Relaxed structures from a DFT study of O on C's site next to a vacancy of Si in SiC (P63mc)

They can include metastable forms and reference structures, such as a clean host or a free molecule. Learned potentials proposed many of the starting structures, and made any amorphous part.

A periodic cell (C199OSi199, charge +1, net moment 1 μB), relaxed in r2SCAN:
399
Lattice="15.3894 0 0 -7.6947 13.3276 0 0 0 20.1543" pbc="T T T"
Si -0.001 0 0.001
Si 3.078 0 -0.001
Si 6.155 0 -0.001
Si 9.233 0 -0.001
Si 12.311 0 -0.001
Si -1.54 2.665 0
Si 1.539 2.666 0
Si 4.616 2.666 -0.001
Si 7.694 2.666 -0.001
Si 10.772 2.666 -0.001
Si -3.079 5.331 -0.001
Si -0.001 5.331 -0.001
Si 3.077 5.332 -0.001
Si 6.155 5.332 -0.002
Si 9.233 5.331 -0.001
Si -4.617 7.997 -0.001
Si -1.54 7.997 -0.002
Si 1.538 7.997 -0.002
Si 4.616 7.997 -0.001
Si 7.695 7.996 -0.001
Si -6.155 10.662 -0.001
Si -3.078 10.662 -0.002
Si -0.001 10.663 -0.002
Si 3.078 10.663 -0.001
Si 6.156 10.663 0.001
C 3.077 0 1.889
C 6.155 0 1.89
C 9.232 0.001 1.891
C 12.309 0.001 1.891
C 15.386 0 1.893
C 1.537 2.666 1.889
C 4.615 2.666 1.889
C 7.693 2.666 1.889
C 10.771 2.665 1.892
C 13.848 2.665 1.892
C -0.002 5.331 1.889
C 3.076 5.332 1.889
C 6.154 5.332 1.888
C 9.233 5.331 1.89
C 12.31 5.331 1.89
C -4.617 7.997 1.889
C -1.54 7.997 1.888
C 1.538 7.997 1.888
C 4.615 7.997 1.888
C 7.694 7.997 1.888
C -6.156 10.662 1.888
C -3.079 10.662 1.889
C -0.002 10.663 1.889
C 3.076 10.664 1.89
C 6.154 10.665 1.892
Si -0.001 1.777 2.518
Si 3.076 1.777 2.518
Si 6.153 1.778 2.517
Si 9.23 1.778 2.516
Si 12.309 1.776 2.519
Si -1.54 4.443 2.517
Si 1.537 4.443 2.518
Si 4.615 4.443 2.517
Si 7.692 4.444 2.517
Si 10.771 4.443 2.518
Si -3.079 7.108 2.518
Si -0.001 7.108 2.517
Si 3.076 7.108 2.518
Si 6.154 7.109 2.517
Si 9.233 7.109 2.517
Si -4.618 9.774 2.518
Si -1.54 9.774 2.517
Si 1.537 9.773 2.516
Si 4.616 9.773 2.517
Si 7.695 9.774 2.517
Si -6.157 12.438 2.518
Si -3.08 12.439 2.517
Si -0.002 12.44 2.518
Si 3.077 12.441 2.519
Si 6.151 12.441 2.523
C -0.003 1.777 4.415
C 3.074 1.777 4.415
C 6.151 1.778 4.414
C 9.229 1.779 4.418
C 12.306 1.777 4.424
C -1.541 4.443 4.414
C 1.537 4.442 4.415
C 4.614 4.443 4.414
C 7.691 4.445 4.414
C 10.77 4.441 4.42
C -3.079 7.107 4.416
C -0.002 7.108 4.414
C 3.076 7.109 4.414
C 6.154 7.11 4.414
C 9.232 7.109 4.414
C -4.617 9.773 4.415
C -1.54 9.774 4.415
C 1.535 9.773 4.411
C 4.615 9.775 4.413
C 7.695 9.774 4.412
C -6.159 12.438 4.414
C -3.081 12.439 4.414
C -0.002 12.441 4.42
C 3.074 12.442 4.423
C 6.145 12.444 4.428
Si -0.001 0 5.036
Si 3.074 0 5.036
Si 6.149 0.001 5.034
Si 9.229 0.003 5.031
Si 12.301 0.004 5.048
Si -1.539 2.667 5.033
Si 1.536 2.666 5.037
Si 4.611 2.667 5.035
Si 7.686 2.67 5.032
Si 10.766 2.666 5.032
Si -3.078 5.331 5.035
Si -0.001 5.331 5.035
Si 3.075 5.332 5.036
Si 6.151 5.334 5.035
Si 9.229 5.334 5.034
Si -4.618 7.997 5.036
Si -1.54 7.996 5.036
Si 1.537 7.996 5.034
Si 4.615 7.998 5.036
Si 7.693 7.998 5.035
Si -6.156 10.661 5.036
Si -3.08 10.662 5.036
Si -0.002 10.661 5.034
Si 3.074 10.658 5.03
Si 6.156 10.66 5.033
C 3.074 -0.001 6.926
C 6.149 0.001 6.925
C 9.227 0.008 6.943
C 1.533 2.664 6.929
C 4.61 2.667 6.927
C 7.685 2.67 6.926
C 10.762 2.665 6.945
C 13.845 2.665 6.922
C -0.003 5.33 6.926
C 3.074 5.332 6.927
C 6.151 5.334 6.926
C 9.229 5.334 6.926
C 12.308 5.327 6.929
C -4.617 7.995 6.927
C -1.54 7.996 6.928
C 1.537 7.997 6.925
C 4.615 8 6.928
C 7.694 7.998 6.925
C -6.155 10.661 6.927
C -3.078 10.662 6.927
C 0 10.665 6.928
C 3.071 10.662 6.915
C 6.16 10.663 6.916
C 7.691 13.323 6.922
C 12.284 0.011 6.994
Si 10.74 0.905 7.523
Si 12.315 3.552 7.547
Si 1.541 11.546 7.545
Si 1.535 0.886 7.558
Si 4.608 0.891 7.555
Si 7.673 0.898 7.55
Si 13.857 0.889 7.561
Si -0.004 3.553 7.557
Si 3.071 3.555 7.557
Si 6.143 3.56 7.555
Si 9.214 3.566 7.551
Si -1.539 6.218 7.555
Si 1.536 6.22 7.555
Si 4.611 6.223 7.557
Si 7.688 6.224 7.555
Si 10.77 6.221 7.555
Si -3.078 8.884 7.556
Si 0 8.884 7.554
Si 3.075 8.886 7.555
Si 6.156 8.887 7.557
Si 9.234 8.884 7.557
Si -4.617 11.549 7.557
Si 4.618 11.532 7.554
Si 7.696 11.548 7.556
Si -1.542 11.551 7.555
O 10.518 1.034 9.346
C 7.68 0.9 9.449
C 14.012 0.965 9.41
C 12.288 3.514 9.445
C 9.217 3.559 9.45
C 4.632 11.352 9.39
C 1.562 11.59 9.443
C 1.549 0.885 9.455
C 4.614 0.892 9.451
C -0.006 3.557 9.455
C 3.07 3.555 9.454
C 6.145 3.56 9.452
C -1.546 6.211 9.452
C 1.535 6.22 9.452
C 4.611 6.224 9.453
C 7.691 6.218 9.451
C 10.77 6.214 9.452
C -3.076 8.884 9.452
C 0.003 8.894 9.451
C 3.07 8.885 9.452
C 6.166 8.874 9.454
C 9.239 8.88 9.453
C -4.61 11.548 9.453
C 7.709 11.541 9.454
C -1.536 11.554 9.451
Si 6.14 0 10.078
Si 9.175 0.006 10.069
Si 1.535 2.662 10.079
Si 4.607 2.668 10.078
Si 7.672 2.678 10.081
Si 10.738 2.712 10.071
Si 13.841 2.664 10.102
Si -0.003 5.334 10.081
Si 3.074 5.333 10.078
Si 6.148 5.337 10.077
Si 9.226 5.343 10.078
Si 12.303 5.327 10.078
Si -4.613 7.995 10.077
Si -1.54 7.997 10.077
Si 1.534 7.996 10.08
Si 4.618 8.001 10.077
Si 7.702 7.993 10.079
Si -6.144 10.655 10.079
Si -3.075 10.659 10.077
Si -0.001 10.671 10.076
Si 3.076 10.667 10.093
Si 6.184 10.657 10.092
Si -7.678 13.301 10.098
Si -4.612 13.322 10.08
C 9.255 0.019 11.928
C 10.769 2.64 11.93
C 6.159 0.003 11.963
C -1.537 2.671 11.975
C 1.538 2.665 11.967
C 4.615 2.667 11.965
C 7.691 2.668 11.965
C 0 5.333 11.967
C 3.077 5.332 11.966
C 6.154 5.333 11.965
C 9.233 5.329 11.963
C 12.312 5.325 11.962
C -4.613 7.993 11.965
C -1.536 7.996 11.965
C 1.539 7.997 11.967
C 4.618 8 11.965
C 7.699 7.993 11.967
C -6.148 10.658 11.968
C -3.073 10.661 11.965
C 0.007 10.666 11.961
C 3.078 10.662 11.969
C 6.168 10.657 11.972
C -7.68 13.322 11.976
C -4.61 13.326 11.968
C 12.331 0.001 12.168
Si 0.005 1.774 12.602
Si 3.078 1.776 12.599
Si 6.15 1.78 12.599
Si 9.226 1.783 12.597
Si 12.322 1.788 12.598
Si -1.534 4.447 12.603
Si 1.54 4.443 12.599
Si 4.615 4.444 12.598
Si 7.69 4.447 12.599
Si 10.771 4.444 12.587
Si -3.076 7.108 12.597
Si 0.002 7.108 12.6
Si 3.079 7.109 12.598
Si 6.157 7.11 12.598
Si 9.237 7.108 12.6
Si -4.611 9.771 12.599
Si -1.537 9.773 12.596
Si 1.54 9.771 12.6
Si 4.623 9.774 12.599
Si 7.705 9.768 12.603
Si -6.143 12.434 12.605
Si -3.075 12.437 12.6
Si 0 12.441 12.585
Si 3.079 12.431 12.589
Si 6.185 12.426 12.603
C 0.001 1.776 14.495
C 3.079 1.777 14.493
C 6.156 1.778 14.491
C 9.235 1.778 14.485
C 12.311 1.788 14.5
C -1.536 4.445 14.494
C 1.54 4.442 14.493
C 4.617 4.443 14.492
C 7.694 4.443 14.491
C 10.773 4.436 14.481
C -3.076 7.106 14.49
C 0.002 7.108 14.493
C 3.079 7.109 14.492
C 6.157 7.109 14.492
C 9.236 7.106 14.492
C -4.612 9.772 14.493
C -1.535 9.774 14.49
C 1.541 9.773 14.491
C 4.62 9.775 14.493
C 7.7 9.771 14.495
C -6.149 12.437 14.497
C -3.074 12.439 14.492
C 0.007 12.444 14.479
C 3.073 12.438 14.494
C 6.168 12.434 14.506
Si 0.008 -0.001 15.123
Si 3.082 0 15.119
Si 6.158 0.002 15.113
Si 9.235 0.002 15.117
Si 12.315 0 15.109
Si -1.535 2.669 15.121
Si 1.54 2.666 15.118
Si 4.616 2.667 15.117
Si 7.693 2.667 15.116
Si 10.772 2.667 15.119
Si -3.076 5.33 15.114
Si 0.003 5.332 15.118
Si 3.078 5.332 15.117
Si 6.155 5.332 15.117
Si 9.234 5.33 15.114
Si -4.614 7.995 15.117
Si -1.537 7.996 15.116
Si 1.541 7.996 15.117
Si 4.618 7.997 15.117
Si 7.697 7.995 15.118
Si -6.151 10.66 15.12
Si -3.075 10.661 15.117
Si 0.004 10.663 15.113
Si 3.079 10.66 15.117
Si 6.161 10.658 15.122
C 0.003 0 17.009
C 3.08 0 17.006
C 6.159 0 17.002
C 9.234 0.002 17.003
C 12.312 0 17.001
C -1.538 2.666 17.007
C 1.54 2.666 17.006
C 4.617 2.666 17.005
C 7.696 2.666 17.003
C 10.772 2.666 17.005
C 0.001 5.331 17.006
C 3.078 5.332 17.005
C 6.156 5.331 17.004
C 9.235 5.33 17.002
C 12.31 5.33 17.002
C -4.616 7.996 17.004
C -1.538 7.997 17.003
C 1.54 7.997 17.005
C 4.618 7.997 17.005
C 7.696 7.996 17.006
C -6.154 10.661 17.007
C -3.076 10.662 17.004
C 0.001 10.665 17.001
C 3.079 10.663 17.005
C 6.158 10.661 17.008
Si 1.541 0.889 17.638
Si 4.618 0.889 17.635
Si 7.695 0.889 17.635
Si 10.774 0.888 17.635
Si 13.851 0.888 17.636
Si 0.001 3.554 17.637
Si 3.078 3.555 17.636
Si 6.156 3.555 17.635
Si 9.233 3.554 17.636
Si 12.312 3.554 17.636
Si -1.539 6.22 17.634
Si 1.539 6.22 17.636
Si 4.617 6.22 17.636
Si 7.695 6.219 17.635
Si 10.773 6.219 17.635
Si -3.077 8.885 17.635
Si 0.001 8.886 17.634
Si 3.079 8.885 17.636
Si 6.157 8.884 17.638
Si 9.235 8.884 17.636
Si -4.615 11.551 17.636
Si -1.538 11.551 17.634
Si 1.54 11.551 17.634
Si 4.618 11.551 17.635
Si 7.697 11.55 17.638
C 1.539 0.889 19.533
C 4.617 0.889 19.531
C 7.695 0.889 19.531
C 10.772 0.889 19.531
C 13.85 0.888 19.532
C -0.001 3.554 19.532
C 3.077 3.554 19.531
C 6.155 3.554 19.53
C 9.233 3.554 19.531
C 12.311 3.554 19.531
C -1.54 6.22 19.53
C 1.538 6.22 19.531
C 4.616 6.22 19.531
C 7.695 6.219 19.53
C 10.772 6.219 19.53
C -3.078 8.885 19.53
C -0.001 8.886 19.53
C 3.078 8.886 19.531
C 6.156 8.885 19.533
C 9.234 8.885 19.531
C -4.616 11.551 19.531
C -1.539 11.551 19.53
C 1.539 11.552 19.53
C 4.617 11.552 19.531
C 7.695 11.551 19.533

A periodic cell (C199OSi199, net moment 2 μB), relaxed in r2SCAN:
399
Lattice="15.3894 0 0 -7.6947 13.3276 0 0 0 20.1543" pbc="T T T"
Si 3.077 0 0
Si 6.156 0 -0.001
Si 9.234 0.001 -0.002
Si 12.311 0 -0.001
Si 15.388 0 0.001
Si 1.538 2.666 0
Si 4.616 2.666 -0.001
Si 7.694 2.666 -0.002
Si 10.772 2.665 -0.002
Si 13.849 2.665 -0.001
Si -3.079 5.331 -0.002
Si -0.001 5.331 -0.001
Si 3.077 5.332 -0.001
Si 6.155 5.332 -0.001
Si 9.233 5.331 -0.001
Si -4.617 7.997 -0.001
Si -1.539 7.997 -0.002
Si 1.539 7.997 -0.001
Si 4.616 7.997 0
Si 7.694 7.997 0
Si -6.156 10.662 0
Si -3.078 10.662 -0.001
Si 0 10.663 -0.002
Si 3.078 10.664 -0.001
Si 6.155 10.664 0.001
C 3.076 0.001 1.889
C 6.155 0.001 1.89
C 9.232 0.001 1.891
C 12.309 0.002 1.891
C 15.386 0 1.893
C 1.537 2.666 1.89
C 4.615 2.666 1.889
C 7.693 2.667 1.889
C 10.771 2.666 1.891
C 13.848 2.666 1.891
C -0.001 5.332 1.888
C 3.076 5.332 1.889
C 6.154 5.332 1.889
C 9.233 5.332 1.89
C 12.31 5.331 1.889
C -4.618 7.997 1.889
C -1.54 7.997 1.889
C 1.538 7.998 1.888
C 4.615 7.998 1.89
C 7.693 7.998 1.889
C -6.157 10.663 1.889
C -3.079 10.663 1.889
C -0.001 10.664 1.889
C 3.077 10.664 1.891
C 6.154 10.665 1.893
Si -0.002 1.777 2.521
Si 3.075 1.778 2.52
Si 6.153 1.778 2.518
Si 9.231 1.779 2.517
Si 12.309 1.777 2.521
Si -1.54 4.443 2.518
Si 1.537 4.443 2.52
Si 4.615 4.444 2.519
Si 7.692 4.445 2.518
Si 10.771 4.443 2.519
Si -3.079 7.109 2.519
Si -0.001 7.109 2.519
Si 3.077 7.109 2.52
Si 6.154 7.11 2.52
Si 9.232 7.11 2.519
Si -4.618 9.774 2.519
Si -1.54 9.774 2.519
Si 1.538 9.774 2.518
Si 4.616 9.775 2.521
Si 7.693 9.775 2.52
Si -6.158 12.439 2.52
Si -3.08 12.44 2.519
Si -0.001 12.44 2.519
Si 3.077 12.441 2.521
Si 6.15 12.442 2.526
C -0.003 1.778 4.416
C 3.074 1.778 4.416
C 6.151 1.779 4.415
C 9.229 1.78 4.417
C 12.306 1.779 4.422
C -1.541 4.444 4.413
C 1.537 4.443 4.416
C 4.614 4.444 4.415
C 7.691 4.445 4.415
C 10.769 4.443 4.42
C -3.079 7.109 4.416
C -0.001 7.109 4.415
C 3.076 7.11 4.416
C 6.153 7.111 4.416
C 9.232 7.11 4.415
C -4.618 9.774 4.415
C -1.54 9.775 4.416
C 1.537 9.775 4.413
C 4.615 9.776 4.416
C 7.693 9.776 4.414
C -6.159 12.439 4.414
C -3.081 12.44 4.415
C -0.002 12.442 4.42
C 3.074 12.443 4.422
C 6.145 12.446 4.429
Si 3.073 0 5.039
Si 6.15 0.002 5.036
Si 9.23 0.004 5.034
Si 15.387 0.001 5.043
Si -1.54 2.668 5.039
Si 1.535 2.666 5.041
Si 4.611 2.668 5.038
Si 7.687 2.67 5.034
Si 10.768 2.667 5.034
Si -3.078 5.332 5.037
Si -0.002 5.332 5.038
Si 3.075 5.333 5.039
Si 6.151 5.335 5.038
Si 9.229 5.335 5.036
Si -4.618 7.998 5.038
Si -1.539 7.997 5.038
Si 1.538 7.998 5.038
Si 4.614 8 5.041
Si 7.692 8.001 5.039
Si -6.158 10.663 5.04
Si -3.08 10.663 5.038
Si -0.001 10.662 5.037
Si 3.076 10.662 5.039
Si 6.154 10.664 5.043
Si 12.301 0.006 5.056
C 3.073 0 6.927
C 6.15 0.002 6.926
C 9.227 0.009 6.943
C 1.533 2.664 6.931
C 4.61 2.668 6.927
C 7.685 2.671 6.927
C 10.761 2.667 6.943
C 13.845 2.667 6.921
C -0.002 5.331 6.927
C 3.074 5.333 6.928
C 6.151 5.336 6.927
C 9.229 5.336 6.926
C 12.308 5.329 6.929
C -4.617 7.997 6.927
C -1.54 7.997 6.928
C 1.538 7.999 6.927
C 4.615 8.003 6.931
C 7.693 8.001 6.927
C -6.156 10.662 6.928
C -3.078 10.663 6.927
C 0 10.666 6.929
C 3.074 10.667 6.921
C 6.156 10.669 6.923
C 7.689 13.324 6.923
C 12.285 0.016 6.985
Si 10.745 0.904 7.524
Si 12.317 3.551 7.55
Si 1.544 11.547 7.55
Si 1.53 0.885 7.566
Si 4.608 0.89 7.557
Si 7.675 0.897 7.553
Si 13.854 0.89 7.587
Si -0.006 3.553 7.564
Si 3.07 3.556 7.56
Si 6.144 3.561 7.557
Si 9.217 3.567 7.553
Si -1.539 6.218 7.557
Si 1.536 6.222 7.559
Si 4.611 6.226 7.56
Si 7.689 6.226 7.557
Si 10.771 6.221 7.557
Si -3.078 8.885 7.558
Si 0.001 8.886 7.557
Si 3.076 8.891 7.564
Si 6.154 8.894 7.566
Si 9.233 8.887 7.559
Si 4.617 11.547 7.587
Si -4.619 11.551 7.559
Si -1.541 11.551 7.557
Si 7.692 11.552 7.563
O 10.506 1.042 9.334
C 13.994 0.96 9.412
C 12.291 3.515 9.445
C 4.627 11.391 9.412
C 1.562 11.588 9.445
C 1.554 0.882 9.459
C 4.618 0.891 9.452
C 7.683 0.898 9.45
C -0.005 3.564 9.458
C 3.072 3.556 9.455
C 6.147 3.559 9.452
C 9.219 3.559 9.45
C -1.545 6.212 9.453
C 1.535 6.222 9.454
C 4.612 6.224 9.455
C 7.693 6.217 9.452
C 10.771 6.215 9.453
C -3.076 8.884 9.453
C 0.003 8.894 9.453
C 3.066 8.884 9.458
C 6.169 8.875 9.459
C 9.239 8.881 9.455
C -4.61 11.548 9.455
C 7.706 11.544 9.456
C -1.536 11.554 9.453
Si 6.143 0 10.078
Si 9.185 0.004 10.069
Si 13.847 2.641 10.091
Si 1.532 2.66 10.077
Si 4.608 2.668 10.077
Si 7.675 2.677 10.081
Si 10.744 2.706 10.069
Si 0 5.331 10.08
Si 3.074 5.333 10.077
Si 6.149 5.337 10.077
Si 9.227 5.342 10.078
Si 12.305 5.322 10.076
Si -4.615 7.996 10.077
Si -1.539 7.997 10.077
Si 1.539 7.997 10.08
Si 4.618 8.006 10.077
Si 7.699 7.995 10.079
Si -6.152 10.66 10.078
Si -3.076 10.661 10.077
Si 0.004 10.672 10.076
Si 3.097 10.677 10.091
Si 6.162 10.672 10.088
Si -4.613 13.325 10.079
Si 7.689 13.317 10.088
C 9.257 0.016 11.928
C 10.77 2.638 11.928
C 6.16 0.001 11.964
C -1.536 2.669 11.971
C 1.538 2.664 11.967
C 4.615 2.666 11.966
C 7.692 2.667 11.965
C 0 5.332 11.968
C 3.077 5.332 11.967
C 6.155 5.332 11.966
C 9.234 5.327 11.964
C 12.312 5.323 11.961
C -4.613 7.993 11.966
C -1.536 7.995 11.965
C 1.538 7.996 11.968
C 4.618 7.998 11.967
C 7.7 7.992 11.969
C -6.149 10.658 11.968
C -3.073 10.661 11.966
C 0.007 10.665 11.961
C 3.077 10.658 11.971
C 6.167 10.655 11.973
C -7.683 13.322 11.973
C -4.61 13.325 11.969
C 4.633 13.318 12.099
Si 0 1.769 12.596
Si 3.076 1.775 12.597
Si 6.152 1.778 12.597
Si 9.231 1.779 12.592
Si 12.326 1.752 12.573
Si -1.535 4.437 12.598
Si 1.539 4.44 12.597
Si 4.615 4.444 12.597
Si 7.692 4.445 12.597
Si 10.774 4.436 12.584
Si -3.076 7.105 12.595
Si 0.003 7.107 12.599
Si 3.08 7.11 12.597
Si 6.157 7.111 12.597
Si 9.236 7.107 12.598
Si -4.613 9.772 12.597
Si -1.535 9.773 12.595
Si 1.546 9.773 12.598
Si 4.624 9.777 12.596
Si 7.699 9.772 12.599
Si -6.152 12.437 12.599
Si -3.076 12.437 12.598
Si 0.007 12.441 12.584
Si 3.107 12.44 12.573
Si 6.158 12.438 12.583
C 0.001 1.775 14.494
C 3.079 1.776 14.493
C 6.156 1.778 14.491
C 9.236 1.776 14.484
C 12.312 1.787 14.489
C -1.536 4.443 14.492
C 1.54 4.441 14.493
C 4.617 4.442 14.492
C 7.695 4.442 14.491
C 10.773 4.435 14.479
C -3.076 7.105 14.49
C 0.002 7.107 14.493
C 3.079 7.108 14.493
C 6.157 7.108 14.493
C 9.237 7.105 14.493
C -4.612 9.771 14.493
C -1.535 9.773 14.49
C 1.54 9.771 14.492
C 4.619 9.774 14.494
C 7.701 9.769 14.495
C -6.149 12.436 14.495
C -3.073 12.438 14.493
C 0.007 12.443 14.479
C 3.07 12.434 14.489
C 6.17 12.431 14.5
Si 6.159 0 15.111
Si -1.54 2.664 15.113
Si 1.538 2.663 15.115
Si 4.616 2.666 15.115
Si 7.696 2.665 15.113
Si 10.778 2.662 15.112
Si -3.076 5.327 15.111
Si 0.001 5.33 15.115
Si 3.078 5.331 15.115
Si 6.155 5.332 15.115
Si 9.236 5.328 15.111
Si -4.614 7.995 15.115
Si -1.537 7.995 15.114
Si 1.54 7.996 15.115
Si 4.618 7.999 15.115
Si 7.697 7.995 15.116
Si -6.153 10.66 15.117
Si -3.075 10.661 15.115
Si 0.005 10.662 15.111
Si 3.079 10.663 15.113
Si 6.162 10.662 15.116
Si -7.692 13.323 15.116
Si -4.615 13.326 15.116
Si 1.545 13.325 15.112
Si 4.621 13.325 15.094
C 0.003 0 17.008
C 3.08 0 17.006
C 6.159 0 17.002
C 9.234 0.001 17.003
C 12.312 0 16.997
C -1.538 2.665 17.005
C 1.54 2.665 17.006
C 4.618 2.665 17.005
C 7.696 2.665 17.002
C 10.772 2.665 17.003
C 0.001 5.33 17.005
C 3.078 5.331 17.005
C 6.156 5.331 17.005
C 9.235 5.329 17.002
C 12.311 5.329 17.001
C -4.616 7.995 17.004
C -1.539 7.996 17.004
C 1.54 7.997 17.005
C 4.618 7.996 17.006
C 7.696 7.995 17.006
C -6.154 10.661 17.007
C -3.076 10.662 17.004
C 0.001 10.664 17.001
C 3.079 10.662 17.005
C 6.158 10.66 17.008
Si 1.539 0.888 17.637
Si 4.618 0.888 17.634
Si 7.696 0.888 17.634
Si 10.776 0.887 17.631
Si 13.85 0.886 17.632
Si 0 3.553 17.635
Si 3.078 3.554 17.635
Si 6.156 3.554 17.634
Si 9.235 3.553 17.634
Si 12.312 3.552 17.633
Si -1.539 6.218 17.633
Si 1.539 6.22 17.635
Si 4.617 6.22 17.635
Si 7.696 6.219 17.634
Si 10.773 6.218 17.633
Si -3.077 8.885 17.634
Si 0.001 8.886 17.633
Si 3.079 8.886 17.635
Si 6.157 8.885 17.636
Si 9.234 8.885 17.635
Si -4.616 11.55 17.635
Si -1.538 11.551 17.633
Si 1.541 11.551 17.633
Si 4.619 11.552 17.632
Si 7.695 11.55 17.636
C 1.539 0.889 19.533
C 4.617 0.889 19.531
C 7.694 0.889 19.531
C 10.772 0.889 19.53
C 13.85 0.888 19.531
C -0.001 3.554 19.532
C 3.077 3.554 19.531
C 6.155 3.554 19.53
C 9.233 3.554 19.531
C 12.311 3.554 19.53
C -1.54 6.219 19.53
C 1.538 6.22 19.531
C 4.616 6.22 19.531
C 7.695 6.219 19.531
C 10.772 6.219 19.53
C -3.078 8.885 19.53
C 0 8.886 19.53
C 3.078 8.886 19.532
C 6.156 8.885 19.533
C 9.234 8.885 19.531
C -4.617 11.551 19.531
C -1.539 11.551 19.53
C 1.539 11.552 19.53
C 4.617 11.552 19.531
C 7.695 11.551 19.533
